Relaxed structures from a DFT study of the (213) twin boundary in C11b MoSi2

They can include metastable forms and reference structures, such as a clean host or a free molecule. Learned potentials proposed many of the starting structures, and made any amorphous part.

One form of the boundary (20 Mo and 40 Si atoms), relaxed in r2SCAN:
60
Lattice="7.1594 0 0 -0.7159 4.4603 0 0 0 25.2502" pbc="T T T"
Si 1.073 0.755 0.673
Mo 3.222 2.23 0.682
Si 5.371 3.705 0.69
Si 5.371 1.439 1.929
Mo 0.363 2.919 1.929
Si 2.505 4.392 1.949
Si 0.36 0.615 3.191
Si 2.505 2.13 3.191
Mo 4.642 3.596 3.179
Si -0.372 2.789 4.441
Si 4.654 1.298 4.455
Mo 1.789 4.283 4.481
Mo 6.793 0.49 5.598
Si 1.764 2.008 5.725
Si 3.946 3.469 5.698
Mo 3.964 1.169 6.994
Si 6.046 2.624 6.994
Si 1.052 4.187 6.994
Si 1.764 2.008 8.264
Si 3.946 3.469 8.29
Mo 6.793 0.49 8.39
Si 4.654 1.298 9.533
Si -0.372 2.789 9.547
Mo 1.789 4.283 9.508
Si 0.36 0.615 10.797
Si 2.505 2.13 10.797
Mo 4.642 3.596 10.809
Si 2.505 4.392 12.04
Si 5.371 1.439 12.06
Mo 0.363 2.919 12.06
Si 1.073 0.755 13.316
Mo 3.222 2.23 13.307
Si 5.371 3.705 13.298
Si 3.939 0.069 14.574
Mo 6.08 1.541 14.554
Si 1.072 3.021 14.554
Mo 1.802 0.864 15.804
Si 3.939 2.33 15.816
Si 6.083 3.846 15.817
Mo 4.655 0.177 17.106
Si 6.816 1.671 17.066
Si 1.79 3.162 17.08
Mo -0.349 3.97 18.224
Si 2.497 0.991 18.323
Si 4.679 2.452 18.35
Si 5.391 0.273 19.619
Si 0.398 1.836 19.619
Mo 2.479 3.291 19.619
Si 2.497 0.991 20.915
Si 4.679 2.452 20.889
Mo -0.349 3.97 21.015
Mo 4.655 0.177 22.133
Si 6.816 1.671 22.172
Si 1.79 3.162 22.158
Mo 1.802 0.864 23.434
Si 3.939 2.33 23.422
Si 6.083 3.846 23.422
Si 3.939 0.069 24.665
Mo 6.08 1.541 24.685
Si 1.072 3.021 24.685

The cleaved cell (20 Mo and 40 Si atoms), relaxed in r2SCAN:
60
Lattice="7.1594 0 0 -0.7159 4.4603 0 0 0 38.2502" pbc="T T F"
Si 4.013 3.514 7.205
Mo 6.819 0.51 7.27
Si 1.8 1.945 7.343
Si 4.655 1.29 8.324
Si -0.37 2.824 8.33
Mo 1.8 4.274 8.466
Si 0.34 0.632 9.661
Si 2.515 2.107 9.709
Mo 4.636 3.588 9.687
Si 5.362 1.439 10.905
Mo 0.354 2.917 10.935
Si 2.503 4.39 10.916
Si 1.067 0.749 12.191
Mo 3.221 2.224 12.206
Si 5.367 3.7 12.175
Mo 6.075 1.538 13.434
Si 1.066 3.02 13.423
Si 3.937 0.064 13.45
Mo 1.798 0.862 14.687
Si 3.935 2.329 14.694
Si 6.08 3.843 14.693
Si 6.811 1.67 15.938
Mo 4.652 0.175 15.994
Si 1.783 3.159 15.954
Mo -0.353 3.967 17.107
Si 2.494 0.989 17.2
Si 4.671 2.453 17.225
Si 5.386 0.268 18.498
Si 0.4 1.834 18.497
Mo 2.476 3.29 18.498
Si 2.495 0.991 19.794
Si 4.671 2.455 19.77
Mo -0.352 3.97 19.888
Mo 4.652 0.178 21.004
Si 1.785 3.163 21.039
Si 6.813 1.672 21.054
Mo 1.799 0.867 22.31
Si 3.935 2.334 22.304
Si 6.08 3.849 22.302
Si 3.937 0.072 23.546
Mo 6.076 1.545 23.559
Si 1.07 3.025 23.566
Si 1.072 0.758 24.806
Mo 3.221 2.236 24.806
Si 5.366 3.712 24.827
Si 5.365 1.443 26.06
Mo 0.356 2.918 26.05
Si 2.504 4.394 26.075
Si 0.356 0.626 27.337
Si 2.499 2.137 27.346
Mo 4.65 3.614 27.317
Si -0.348 2.804 28.545
Si 4.637 1.329 28.59
Mo 1.775 4.285 28.563
Mo 6.813 0.511 29.786
Si 1.792 1.987 29.929
Si 3.926 3.521 29.92
Si 6.095 2.642 30.909
Mo 3.957 1.208 30.982
Si 1.151 4.209 31.045
